Relaxed point defects in OsSi (P213)

Each is one defect in a periodic cell, named by the atoms that it adds and removes. Nearby atoms may have rearranged, and its site needn't be the most stable one. Unless it was free, the lattice is the bulk crystal's, which may come from another functional.

One interstitial Os atom (Os33Si32, charge +2), loosely relaxed in r2SCAN:
65
Lattice="9.5161 0 0 0 9.5161 0 0 0 9.5161" pbc="T T T"
Si 1.139 2.793 0.475
Os 2.895 4.075 0.484
Os 0.563 0.527 0.563
Os 5.384 0.595 0.611
Os 0.568 5.327 0.604
Os 5.425 5.369 0.716
Si 1.594 7.885 0.762
Si 6.386 7.906 0.797
Si 6.386 3.124 0.86
Si 7.869 0.729 1.568
Si 3.176 0.837 1.562
Si 7.88 5.52 1.631
Os 8.848 2.904 1.825
Os 8.924 7.689 1.762
Os 4.196 7.827 1.825
Si 3.18 5.789 1.879
Os 4.303 2.922 2.041
Os 1.764 8.938 2.921
Os 6.591 8.873 2.991
Os 1.77 4.107 3.064
Os 6.616 4.138 3.077
Si 5.626 1.49 3.249
Si 0.783 1.594 3.191
Si 0.764 6.345 3.166
Si 5.586 6.364 3.161
Si 8.801 3.929 4.021
Si 8.77 8.707 3.966
Si 3.955 8.784 3.997
Si 3.984 3.939 4.11
Os 2.984 1.684 4.217
Os 7.773 1.728 4.203
Os 7.752 6.534 4.165
Os 2.975 6.575 4.166
Os 0.597 0.547 5.366
Os 5.385 0.526 5.396
Os 0.6 5.385 5.368
Os 5.355 5.408 5.365
Si 1.583 3.127 5.455
Si 6.427 3.192 5.481
Si 1.555 7.888 5.532
Si 6.367 7.87 5.567
Si 7.914 5.534 6.329
Si 3.119 5.567 6.326
Si 3.185 0.693 6.399
Si 7.912 0.743 6.382
Os 4.248 2.954 6.409
Os 8.931 2.979 6.505
Os 8.874 7.714 6.537
Os 4.139 7.728 6.579
Os 1.757 4.107 7.643
Os 6.57 4.169 7.716
Os 1.72 8.794 7.729
Si 0.737 1.476 7.797
Os 6.532 8.895 7.769
Si 5.496 1.554 7.911
Si 0.745 6.362 7.893
Si 5.562 6.401 7.936
Si 4.275 4.193 8.3
Os 2.996 1.63 8.679
Si 8.723 3.992 8.689
Si 8.712 8.691 8.727
Si 3.965 8.783 8.739
Os 7.708 1.794 8.884
Os 3.014 6.517 8.925
Os 7.732 6.514 8.916

One interstitial Os atom (Os33Si32, charge +4), loosely relaxed in r2SCAN:
65
Lattice="9.5161 0 0 0 9.5161 0 0 0 9.5161" pbc="T T T"
Os 2.911 4.21 0.529
Os 0.575 0.561 0.59
Os 5.435 0.58 0.624
Si 1.191 2.846 0.6
Os 0.551 5.354 0.619
Os 5.431 5.401 0.666
Si 6.398 3.138 0.817
Si 1.569 7.919 0.757
Si 6.405 7.882 0.799
Si 3.203 0.731 1.62
Si 7.88 0.732 1.586
Si 7.849 5.539 1.617
Os 8.818 2.928 1.84
Os 8.908 7.704 1.769
Os 4.198 7.848 1.837
Os 4.286 2.858 1.91
Si 3.019 5.922 1.901
Os 6.55 4.141 3.044
Os 1.741 8.925 2.958
Os 6.585 8.872 3.002
Os 1.734 4.092 3.057
Si 0.77 1.601 3.191
Si 0.725 6.355 3.191
Si 5.57 6.368 3.154
Si 5.624 1.494 3.251
Si 3.999 3.946 4.022
Si 8.764 3.954 4.038
Si 8.766 8.716 3.99
Si 3.955 8.774 4.023
Os 3.003 1.707 4.177
Os 7.761 1.754 4.212
Os 7.744 6.521 4.17
Os 2.961 6.565 4.189
Os 5.374 0.542 5.396
Os 0.61 0.586 5.368
Os 0.608 5.385 5.378
Os 5.336 5.389 5.353
Si 1.589 3.134 5.459
Si 6.403 3.181 5.498
Si 1.584 7.929 5.551
Si 6.366 7.88 5.553
Si 3.126 5.565 6.347
Si 7.927 5.552 6.346
Si 3.179 0.716 6.393
Si 7.933 0.761 6.387
Os 4.218 2.93 6.425
Os 8.94 2.996 6.519
Os 8.907 7.745 6.532
Os 4.139 7.745 6.573
Os 1.761 4.124 7.684
Os 6.568 4.17 7.709
Os 1.746 8.892 7.744
Os 6.546 8.901 7.748
Si 0.774 1.561 7.854
Si 5.533 1.563 7.904
Si 0.755 6.373 7.887
Si 5.578 6.412 7.911
Si 4.277 4.146 8.325
Si 8.73 3.997 8.701
Si 8.726 8.721 8.728
Si 3.997 8.804 8.74
Os 3.057 1.689 8.86
Os 7.727 1.795 8.887
Os 7.754 6.529 8.891
Os 2.995 6.583 8.913

One interstitial Os atom (Os33Si32, charge -2), loosely relaxed in r2SCAN:
65
Lattice="9.5161 0 0 0 9.5161 0 0 0 9.5161" pbc="T T T"
Os 0.528 0.598 0.633
Os 5.535 5.542 0.623
Os 5.325 0.553 0.659
Os 0.555 5.274 0.697
Si 6.364 7.852 0.744
Si 1.546 7.935 0.79
Si 1.521 3.086 0.871
Si 6.627 3.107 1.183
Si 7.814 0.761 1.541
Si 3.113 0.713 1.627
Si 7.836 5.553 1.625
Si 3.209 5.48 1.674
Os 4.054 2.91 1.823
Os 4.117 7.709 1.787
Os 8.904 7.727 1.776
Os 8.874 2.927 1.897
Os 1.792 4.108 3.032
Os 1.743 8.892 2.977
Os 6.483 8.875 2.962
Si 0.778 6.338 3.118
Si 5.581 6.358 3.106
Si 0.757 1.552 3.208
Si 5.498 1.564 3.197
Os 6.574 4.127 3.216
Si 3.987 3.922 4.05
Si 3.937 8.702 3.966
Si 8.711 8.773 3.969
Si 8.77 3.899 4.086
Os 2.966 6.536 4.132
Os 7.759 6.584 4.134
Os 7.691 1.641 4.249
Os 2.963 1.702 4.175
Os 0.644 5.403 5.311
Os 5.32 5.433 5.349
Os 5.309 0.528 5.361
Os 0.619 0.585 5.374
Si 1.677 3.204 5.503
Si 6.353 3.188 5.504
Si 6.257 7.817 5.484
Si 1.651 7.918 5.569
Si 3.117 5.499 6.316
Si 8.016 5.639 6.268
Si 3.111 0.766 6.383
Os 9 3.037 6.391
Si 7.972 0.732 6.45
Os 4.085 3.019 6.454
Os 8.98 7.771 6.509
Os 4.032 7.686 6.578
Si 5.607 1.235 7.632
Os 6.71 4.289 7.567
Os 1.673 4.229 7.726
Os 6.515 8.668 7.671
Os 1.752 8.942 7.814
Si 0.708 1.606 7.881
Si 5.593 6.374 7.886
Si 0.707 6.396 7.991
Si 8.804 4.02 8.646
Os 7.899 1.805 8.687
Si 8.746 8.789 8.675
Si 3.958 8.686 8.785
Os 2.869 1.78 8.945
Os 7.892 6.557 8.876
Os 5.281 2.924 8.993
Si 3.551 4.252 9.013
Os 2.899 6.528 8.986

One interstitial Os atom (Os33Si32, charge -4), loosely relaxed in r2SCAN:
65
Lattice="9.5161 0 0 0 9.5161 0 0 0 9.5161" pbc="T T T"
Os 0.498 0.603 0.539
Si 1.195 2.894 0.52
Os 2.981 4.181 0.573
Os 0.599 5.464 0.588
Os 5.546 0.488 0.678
Os 5.653 5.382 0.743
Si 1.544 7.95 0.705
Si 6.429 3.115 0.878
Si 6.407 7.78 0.876
Si 7.834 0.726 1.539
Si 7.893 5.475 1.607
Si 3.267 0.681 1.662
Os 8.766 2.915 1.763
Os 8.876 7.71 1.753
Os 4.132 7.85 1.841
Os 4.341 2.766 1.949
Si 2.822 5.956 1.862
Os 1.674 8.966 2.911
Si 0.709 6.287 3.13
Si 5.574 6.332 3.077
Os 6.59 8.836 3.051
Si 0.8 1.678 3.185
Os 1.789 3.973 3.241
Os 6.599 4.093 3.152
Si 5.653 1.469 3.286
Si 4.034 3.872 4.042
Si 8.842 3.873 4.011
Si 8.781 8.717 3.972
Si 3.923 8.8 4.025
Os 3.046 1.592 4.247
Os 7.789 1.707 4.22
Os 7.743 6.511 4.157
Os 2.909 6.617 4.162
Os 5.296 5.474 5.302
Os 5.413 0.538 5.426
Os 0.612 0.603 5.352
Os 0.591 5.398 5.364
Si 1.654 3.139 5.516
Si 6.4 3.219 5.463
Si 1.587 7.97 5.548
Si 6.337 7.86 5.553
Si 3.085 5.578 6.331
Si 7.924 5.569 6.317
Si 7.933 0.788 6.407
Os 4.215 3.015 6.391
Si 3.262 0.757 6.488
Os 8.933 3.004 6.491
Os 8.904 7.773 6.492
Os 4.12 7.774 6.568
Os 6.548 4.228 7.647
Os 1.728 8.94 7.732
Os 6.542 8.904 7.748
Os 1.639 4.159 7.754
Si 5.44 1.562 7.937
Si 0.85 1.657 7.871
Si 0.699 6.386 7.859
Si 5.516 6.435 7.985
Si 4.255 4.31 8.304
Si 8.709 4.031 8.689
Si 8.705 8.745 8.687
Os 7.66 1.842 8.795
Os 2.901 6.523 8.764
Os 7.778 6.545 8.838
Si 3.984 8.745 8.795
Os 3.184 1.505 8.96

One interstitial Os atom (Os33Si32, charge +1, atomic moments summing to 1 μB), loosely relaxed in r2SCAN:
65
Lattice="9.5161 0 0 0 9.5161 0 0 0 9.5161" pbc="T T T"
Si 1.114 2.827 0.46
Os 2.905 4.067 0.509
Os 0.565 5.344 0.543
Os 0.553 0.542 0.554
Os 5.385 0.595 0.611
Os 5.433 5.372 0.727
Si 1.592 7.896 0.755
Si 6.383 7.905 0.796
Si 6.394 3.126 0.87
Si 7.861 0.732 1.559
Si 3.175 0.848 1.565
Si 7.885 5.511 1.612
Os 8.818 2.901 1.815
Os 8.927 7.686 1.758
Os 4.194 7.834 1.826
Si 3.171 5.792 1.888
Os 4.313 2.915 2.055
Os 1.757 8.948 2.908
Os 6.593 8.87 2.988
Os 1.794 4.079 3.126
Os 6.624 4.141 3.096
Si 0.767 6.315 3.144
Si 0.793 1.62 3.187
Si 5.586 6.363 3.158
Si 5.631 1.482 3.256
Si 8.82 3.915 4.02
Si 8.778 8.709 3.957
Si 3.95 8.79 3.998
Si 3.995 3.918 4.127
Os 3.004 1.648 4.232
Os 7.776 1.718 4.205
Os 7.755 6.539 4.165
Os 2.968 6.589 4.16
Os 5.395 0.522 5.399
Os 0.601 0.551 5.361
Os 0.603 5.391 5.376
Os 5.351 5.416 5.364
Si 1.596 3.115 5.453
Si 6.433 3.197 5.478
Si 1.557 7.896 5.532
Si 6.361 7.864 5.569
Si 7.914 5.542 6.329
Si 3.112 5.567 6.322
Si 3.196 0.691 6.412
Si 7.914 0.743 6.385
Os 4.257 2.959 6.415
Os 8.932 2.981 6.497
Os 8.876 7.72 6.538
Os 4.128 7.726 6.584
Os 1.764 4.093 7.642
Os 6.566 4.178 7.711
Os 1.719 8.8 7.734
Si 0.739 1.484 7.795
Os 6.529 8.892 7.767
Si 5.491 1.545 7.908
Si 0.747 6.36 7.878
Si 5.547 6.401 7.941
Si 4.27 4.186 8.314
Os 2.998 1.632 8.684
Si 8.713 3.991 8.68
Si 8.706 8.693 8.727
Si 3.96 8.777 8.748
Os 7.695 1.796 8.864
Os 3.003 6.509 8.934
Os 7.712 6.521 8.91

One interstitial Os atom (Os33Si32, charge +5, atomic moments summing to 1 μB), loosely relaxed in r2SCAN:
65
Lattice="9.5161 0 0 0 9.5161 0 0 0 9.5161" pbc="T T T"
Os 2.908 4.213 0.536
Os 0.575 0.56 0.592
Os 5.426 0.588 0.638
Si 1.189 2.842 0.589
Os 0.55 5.352 0.608
Os 5.408 5.406 0.674
Si 1.566 7.919 0.749
Si 6.405 3.151 0.801
Si 6.419 7.894 0.79
Si 3.184 0.744 1.623
Si 7.883 0.736 1.597
Si 7.852 5.543 1.613
Os 8.824 2.936 1.846
Os 8.906 7.707 1.769
Os 4.208 7.859 1.832
Os 4.303 2.87 1.91
Si 3.026 5.934 1.903
Os 1.723 4.091 3.039
Os 6.558 4.136 3.034
Os 1.745 8.912 2.958
Os 6.582 8.866 3.004
Si 0.77 1.59 3.185
Si 0.725 6.352 3.19
Si 5.57 6.37 3.157
Si 5.62 1.49 3.251
Si 3.997 3.947 4.028
Si 8.764 8.713 3.996
Si 3.961 8.767 4.031
Si 8.755 3.961 4.057
Os 3.004 1.706 4.17
Os 7.767 1.75 4.203
Os 7.747 6.515 4.169
Os 2.968 6.556 4.188
Os 5.377 0.545 5.397
Os 0.613 0.587 5.367
Os 0.613 5.384 5.381
Os 5.344 5.386 5.355
Si 1.592 3.13 5.462
Si 6.405 3.175 5.499
Si 1.585 7.924 5.55
Si 6.369 7.881 5.557
Si 3.179 0.717 6.392
Si 7.931 0.759 6.385
Os 4.216 2.93 6.421
Si 3.134 5.562 6.35
Si 7.923 5.55 6.351
Os 8.936 2.995 6.517
Os 8.902 7.747 6.528
Os 4.14 7.745 6.573
Os 1.763 4.125 7.687
Os 6.561 4.163 7.718
Os 1.744 8.89 7.743
Si 0.769 1.555 7.848
Os 6.543 8.905 7.754
Si 5.535 1.565 7.908
Si 0.754 6.379 7.883
Si 5.57 6.408 7.912
Si 4.272 4.127 8.33
Si 8.729 3.999 8.696
Si 8.728 8.719 8.724
Si 3.996 8.809 8.739
Os 3.057 1.695 8.859
Os 7.733 1.794 8.896
Os 7.745 6.525 8.887
Os 2.996 6.582 8.917

One interstitial Os atom (Os33Si32, charge +3, atomic moments summing to 0.9 μB), loosely relaxed in r2SCAN:
65
Lattice="9.5161 0 0 0 9.5161 0 0 0 9.5161" pbc="T T T"
Os 2.902 4.216 0.526
Os 0.575 0.561 0.586
Os 5.438 0.569 0.623
Si 1.2 2.841 0.611
Os 0.541 5.355 0.617
Os 5.437 5.404 0.673
Si 6.403 3.143 0.823
Si 1.57 7.918 0.76
Si 6.4 7.88 0.807
Si 3.208 0.737 1.61
Si 7.874 0.732 1.577
Si 7.848 5.541 1.617
Os 8.818 2.92 1.834
Os 8.907 7.705 1.767
Os 4.196 7.845 1.844
Os 4.3 2.851 1.908
Si 3.04 5.908 1.908
Os 6.562 4.143 3.049
Os 1.743 8.927 2.954
Os 6.59 8.877 3.006
Os 1.719 4.096 3.067
Si 5.623 1.5 3.249
Si 0.774 1.603 3.193
Si 0.727 6.357 3.19
Si 5.573 6.367 3.155
Si 3.991 3.933 4.018
Si 8.767 3.951 4.033
Si 8.767 8.717 3.989
Si 3.95 8.78 4.024
Os 2.996 1.704 4.182
Os 7.763 1.75 4.213
Os 7.744 6.525 4.173
Os 2.958 6.567 4.19
Os 5.33 5.39 5.349
Os 5.379 0.54 5.393
Os 0.608 0.585 5.368
Os 0.6 5.389 5.381
Si 1.59 3.139 5.46
Si 6.404 3.186 5.491
Si 1.578 7.928 5.549
Si 6.365 7.88 5.558
Si 3.128 5.566 6.347
Si 7.922 5.555 6.347
Si 3.182 0.723 6.391
Si 7.932 0.763 6.388
Os 4.225 2.931 6.424
Os 8.94 2.995 6.519
Os 8.903 7.747 6.532
Os 4.139 7.744 6.57
Os 1.766 4.125 7.676
Os 6.567 4.171 7.709
Os 1.744 8.891 7.737
Os 6.545 8.904 7.749
Si 0.779 1.564 7.854
Si 5.531 1.562 7.909
Si 0.754 6.376 7.887
Si 5.569 6.407 7.915
Si 4.279 4.123 8.339
Si 8.731 3.998 8.699
Si 8.725 8.724 8.724
Si 3.995 8.804 8.737
Os 3.058 1.681 8.848
Os 7.727 1.799 8.883
Os 7.748 6.535 8.89
Os 2.997 6.589 8.916

One interstitial Os atom (Os33Si32, charge -1, atomic moments summing to 1 μB), loosely relaxed in r2SCAN:
65
Lattice="9.5161 0 0 0 9.5161 0 0 0 9.5161" pbc="T T T"
Os 5.364 0.543 0.612
Os 0.544 0.587 0.633
Os 0.555 5.274 0.684
Os 5.493 5.582 0.66
Si 6.375 7.845 0.752
Si 1.544 7.926 0.801
Si 1.54 3.082 0.859
Si 6.614 3.079 1.187
Si 3.123 0.693 1.624
Si 7.849 0.739 1.556
Si 7.834 5.554 1.612
Si 3.201 5.518 1.7
Os 4.045 2.876 1.825
Os 8.9 7.719 1.77
Os 4.101 7.763 1.798
Os 8.889 2.926 1.859
Os 1.788 4.109 3.026
Os 1.728 8.898 2.987
Os 6.492 8.881 2.955
Si 0.775 6.335 3.122
Si 5.581 6.379 3.096
Si 0.761 1.563 3.208
Si 5.501 1.556 3.193
Os 6.58 4.138 3.189
Si 3.984 3.921 4.043
Si 3.924 8.718 3.984
Si 8.719 8.765 3.968
Si 8.775 3.902 4.069
Os 2.965 6.543 4.146
Os 7.759 6.582 4.132
Os 2.96 1.704 4.193
Os 7.706 1.659 4.22
Os 0.638 5.388 5.312
Os 5.328 5.438 5.329
Os 5.324 0.535 5.36
Os 0.611 0.581 5.373
Si 1.668 3.193 5.514
Si 6.351 3.186 5.469
Si 6.278 7.826 5.49
Si 1.643 7.921 5.56
Si 3.133 5.503 6.331
Si 8.011 5.625 6.27
Si 7.969 0.74 6.412
Si 3.12 0.767 6.388
Os 4.111 3.028 6.448
Os 8.988 3.013 6.419
Os 8.979 7.757 6.503
Os 4.068 7.691 6.597
Os 6.683 4.257 7.539
Si 5.575 1.266 7.637
Os 1.683 4.219 7.725
Os 6.555 8.726 7.665
Os 1.751 8.934 7.795
Si 0.704 1.595 7.894
Si 5.604 6.366 7.898
Si 0.707 6.382 7.98
Os 7.847 1.771 8.747
Si 8.78 4.001 8.656
Si 8.766 8.753 8.689
Si 3.944 8.703 8.783
Os 2.886 1.758 8.926
Os 7.877 6.536 8.864
Os 5.255 2.966 9.001
Os 2.896 6.546 8.991
Si 3.519 4.274 9.076

One interstitial Os atom (Os33Si32, charge -3, atomic moments summing to 1 μB), loosely relaxed in r2SCAN:
65
Lattice="9.5161 0 0 0 9.5161 0 0 0 9.5161" pbc="T T T"
Os 0.497 0.594 0.634
Os 5.536 5.548 0.616
Os 5.337 0.563 0.669
Os 0.548 5.271 0.712
Si 6.364 7.855 0.738
Si 1.536 7.937 0.784
Si 1.518 3.076 0.876
Si 6.61 3.088 1.174
Si 7.8 0.763 1.542
Si 7.832 5.552 1.624
Si 3.127 0.717 1.661
Si 3.207 5.486 1.681
Os 4.075 2.928 1.838
Os 4.116 7.714 1.79
Os 8.901 7.721 1.774
Os 8.867 2.924 1.9
Os 1.799 4.1 3.037
Os 1.734 8.879 2.973
Os 6.483 8.868 2.959
Si 0.779 6.332 3.115
Si 5.596 6.365 3.095
Si 0.749 1.542 3.205
Si 5.498 1.555 3.2
Os 6.58 4.134 3.209
Si 3.926 8.694 3.971
Si 8.712 8.774 3.965
Si 4.005 3.93 4.06
Si 8.775 3.894 4.086
Os 2.97 6.529 4.139
Os 7.772 6.589 4.127
Os 7.684 1.633 4.25
Os 2.957 1.681 4.161
Os 0.645 5.405 5.305
Os 5.352 5.48 5.343
Os 5.3 0.509 5.356
Os 0.616 0.58 5.371
Si 1.697 3.216 5.497
Si 6.373 3.217 5.491
Si 6.258 7.813 5.486
Si 1.652 7.916 5.576
Si 3.136 5.474 6.32
Si 8.017 5.643 6.26
Si 3.115 0.789 6.407
Os 4.107 3.044 6.361
Os 9.009 3.033 6.383
Si 7.97 0.733 6.452
Os 8.979 7.772 6.509
Os 4.018 7.683 6.59
Si 5.59 1.238 7.611
Os 6.727 4.293 7.57
Os 1.654 4.232 7.732
Os 6.506 8.669 7.673
Os 1.743 8.943 7.816
Si 0.721 1.619 7.899
Si 5.593 6.373 7.88
Si 0.703 6.395 7.997
Si 8.811 4.02 8.647
Os 7.891 1.808 8.67
Si 8.735 8.792 8.669
Si 3.948 8.696 8.791
Os 7.895 6.562 8.877
Os 2.882 1.732 9.002
Os 5.272 2.93 8.961
Si 3.52 4.234 9.039
Os 2.893 6.526 8.993

One interstitial Si atom (Os32Si33, charge +2), loosely relaxed in r2SCAN:
65
Lattice="9.5161 0 0 0 9.5161 0 0 0 9.5161" pbc="T T T"
Os 5.293 0.555 0.518
Os 5.417 5.189 0.505
Os 0.575 0.639 0.623
Os 0.559 5.33 0.659
Si 6.338 7.866 0.747
Si 1.588 3.168 0.826
Si 1.583 7.941 0.765
Si 6.7 3.239 1.203
Si 3.128 0.766 1.594
Si 7.922 0.753 1.626
Si 3.185 5.497 1.565
Si 7.891 5.57 1.673
Os 4.156 7.668 1.745
Os 8.957 2.978 1.849
Os 8.917 7.761 1.773
Os 4.209 2.908 1.865
Os 1.791 8.914 2.948
Os 6.489 8.897 2.912
Os 1.844 4.143 2.997
Si 0.779 6.347 3.132
Si 0.799 1.564 3.179
Si 5.54 1.557 3.21
Os 6.615 4.193 3.247
Si 5.529 6.371 3.185
Si 3.976 8.713 3.933
Si 4.006 3.956 4.048
Si 8.722 8.768 3.96
Si 8.781 3.88 4.079
Os 7.732 1.649 4.185
Os 2.987 1.749 4.187
Os 2.954 6.562 4.151
Os 7.72 6.608 4.163
Os 0.641 0.565 5.343
Os 0.576 5.357 5.318
Os 5.348 0.549 5.353
Os 5.302 5.409 5.404
Si 1.557 3.128 5.487
Si 6.385 3.174 5.492
Si 6.32 7.873 5.538
Si 1.621 7.923 5.576
Si 7.985 0.677 6.345
Si 3.065 5.578 6.324
Si 7.922 5.573 6.31
Si 3.131 0.785 6.369
Os 8.885 2.918 6.508
Os 4.169 2.997 6.562
Os 4.125 7.741 6.57
Os 8.945 7.73 6.556
Si 5.649 1.368 7.595
Os 1.616 4.163 7.673
Os 6.584 4.155 7.652
Os 6.585 8.82 7.728
Os 1.768 8.989 7.79
Si 0.739 1.625 7.934
Si 5.548 6.335 7.875
Si 0.675 6.351 7.959
Si 3.687 4.332 8.568
Si 8.737 3.989 8.708
Si 3.92 8.675 8.758
Si 8.776 8.693 8.776
Os 2.948 1.887 8.936
Os 2.853 6.511 8.863
Os 7.739 6.488 8.931
Os 7.672 1.81 8.958
Si 5.169 2.83 9.197

One interstitial Si atom (Os32Si33, charge +4), loosely relaxed in r2SCAN:
65
Lattice="9.5161 0 0 0 9.5161 0 0 0 9.5161" pbc="T T T"
Os 5.36 0.642 0.554
Os 5.32 5.249 0.557
Os 0.61 5.322 0.64
Os 0.541 0.525 0.669
Si 1.592 3.14 0.814
Si 1.551 7.881 0.848
Si 6.369 7.911 0.801
Si 6.561 3.108 0.966
Si 3.145 5.487 1.593
Si 3.143 0.708 1.651
Si 7.914 0.75 1.653
Si 7.911 5.5 1.675
Os 8.928 2.969 1.829
Os 4.173 7.707 1.758
Os 4.136 2.914 1.889
Os 8.894 7.681 1.857
Os 1.799 4.113 3.015
Os 1.778 8.893 3.005
Os 6.513 8.894 2.978
Os 6.484 4.141 3.059
Si 0.786 1.57 3.188
Si 5.53 1.553 3.21
Si 0.775 6.307 3.154
Si 5.456 6.324 3.227
Si 8.719 3.941 4.021
Si 3.989 8.732 3.964
Si 8.697 8.682 4.025
Si 3.948 3.935 4.069
Os 2.966 6.552 4.11
Os 2.979 1.726 4.241
Os 7.723 1.745 4.181
Os 7.643 6.489 4.206
Os 5.387 0.545 5.384
Os 0.575 0.562 5.363
Os 0.583 5.341 5.354
Si 6.365 3.119 5.542
Os 5.226 5.305 5.523
Si 1.556 7.922 5.515
Si 1.59 3.122 5.564
Si 6.335 7.882 5.555
Si 2.858 5.732 6.245
Si 3.133 0.671 6.391
Si 7.943 0.722 6.352
Si 7.925 5.488 6.372
Os 8.928 2.947 6.54
Os 8.905 7.675 6.548
Os 4.187 2.832 6.633
Os 4.128 7.757 6.583
Os 1.813 4.155 7.739
Si 5.747 1.46 7.753
Os 6.577 4.09 7.757
Os 6.59 8.837 7.765
Os 1.711 8.872 7.758
Si 0.69 1.529 7.947
Si 4.157 4.816 7.887
Si 5.719 6.519 7.911
Si 0.749 6.343 7.966
Si 8.798 3.942 8.748
Si 3.916 8.748 8.785
Si 8.782 8.663 8.77
Os 7.796 1.753 8.941
Os 2.825 1.662 8.987
Os 7.768 6.482 8.986
Os 2.941 6.57 8.953
Si 4.629 3.013 9.139

One interstitial Si atom (Os32Si33, charge -2), loosely relaxed in r2SCAN:
65
Lattice="9.5161 0 0 0 9.5161 0 0 0 9.5161" pbc="T T T"
Si 2.879 4.245 0.489
Os 0.398 0.605 0.642
Os 5.418 0.6 0.575
Os 0.612 5.244 0.558
Si 1.24 2.763 0.8
Si 6.343 3.168 0.785
Os 5.093 5.303 0.79
Si 6.392 7.893 0.792
Si 1.521 7.982 0.761
Si 7.774 0.772 1.541
Si 3.176 0.772 1.588
Si 7.896 5.447 1.604
Os 8.686 2.939 1.814
Os 8.923 7.591 1.785
Os 4.206 7.925 1.828
Os 4.277 2.833 1.902
Si 3.061 5.929 1.951
Os 1.837 3.96 2.841
Os 1.714 8.972 2.927
Os 6.499 4.186 3.042
Os 6.612 8.892 2.994
Si 5.62 1.521 3.237
Si 0.72 1.619 3.181
Si 0.8 6.276 3.16
Si 5.55 6.418 3.167
Si 3.986 3.944 3.98
Si 8.73 3.963 4.012
Si 8.797 8.681 3.979
Si 3.924 8.856 3.995
Os 3.01 6.706 4.147
Os 2.976 1.696 4.153
Os 7.77 1.764 4.232
Os 7.749 6.512 4.185
Os 0.642 5.332 5.329
Os 5.309 5.411 5.314
Os 5.379 0.525 5.382
Os 0.625 0.571 5.376
Si 6.362 3.197 5.412
Si 1.668 3.149 5.491
Si 1.611 7.928 5.602
Si 6.364 7.853 5.596
Si 7.981 5.525 6.347
Si 3.143 5.615 6.297
Si 3.171 0.74 6.371
Si 7.975 0.777 6.421
Os 4.198 2.927 6.356
Os 8.93 7.71 6.527
Os 9.054 2.968 6.554
Os 4.164 7.727 6.668
Os 6.551 4.11 7.549
Os 1.893 4.229 7.695
Si 5.535 1.558 7.843
Os 1.796 8.937 7.788
Os 6.587 8.882 7.759
Si 0.774 6.368 7.916
Si 0.87 1.612 7.965
Si 5.547 6.322 8.004
Si 4.374 4.041 8.365
Si 8.687 3.991 8.684
Si 8.745 8.652 8.736
Os 7.667 1.821 8.84
Si 3.976 8.778 8.796
Os 3.169 2.02 8.967
Os 7.738 6.47 8.952
Os 2.924 6.59 9.018

One interstitial Si atom (Os32Si33, charge +3, atomic moments summing to 1 μB), loosely relaxed in r2SCAN:
65
Lattice="9.5161 0 0 0 9.5161 0 0 0 9.5161" pbc="T T T"
Os 5.305 0.549 0.525
Os 5.384 5.229 0.546
Os 0.575 0.634 0.619
Os 0.573 5.329 0.65
Si 1.584 3.163 0.823
Si 1.581 7.939 0.775
Si 6.341 7.861 0.757
Si 6.696 3.216 1.171
Si 7.919 0.748 1.615
Si 3.135 0.761 1.602
Si 3.175 5.506 1.592
Si 7.914 5.576 1.671
Os 4.148 7.683 1.747
Os 8.948 2.978 1.841
Os 8.922 7.758 1.78
Os 4.224 2.914 1.857
Os 6.497 8.893 2.922
Os 1.836 4.136 2.994
Os 1.788 8.916 2.956
Si 0.78 6.345 3.136
Si 5.531 1.544 3.203
Si 0.798 1.571 3.178
Os 6.589 4.217 3.178
Si 5.524 6.392 3.194
Si 3.969 8.711 3.944
Si 3.994 3.96 4.045
Si 8.726 8.761 3.965
Si 8.764 3.906 4.062
Os 2.957 6.554 4.147
Os 2.987 1.749 4.185
Os 7.716 1.688 4.181
Os 7.73 6.597 4.172
Os 0.627 0.572 5.348
Os 0.58 5.351 5.319
Os 5.348 0.541 5.351
Os 5.316 5.396 5.398
Si 1.553 3.128 5.489
Si 6.378 3.181 5.505
Si 6.32 7.863 5.536
Si 1.619 7.922 5.567
Si 7.973 0.69 6.342
Si 3.071 5.567 6.312
Si 7.93 5.567 6.325
Si 3.129 0.776 6.36
Os 8.878 2.932 6.516
Os 4.167 2.985 6.561
Os 4.12 7.729 6.568
Os 8.952 7.727 6.556
Si 5.637 1.341 7.59
Os 1.631 4.172 7.675
Os 6.565 4.166 7.675
Os 6.587 8.807 7.723
Os 1.771 8.977 7.782
Si 0.739 1.623 7.93
Si 5.558 6.35 7.885
Si 0.701 6.36 7.959
Si 3.702 4.325 8.559
Si 8.733 3.992 8.712
Si 3.93 8.684 8.753
Si 8.775 8.691 8.774
Os 7.667 1.802 8.942
Os 2.951 1.88 8.945
Os 2.894 6.524 8.893
Os 7.744 6.489 8.94
Si 5.164 2.808 9.181
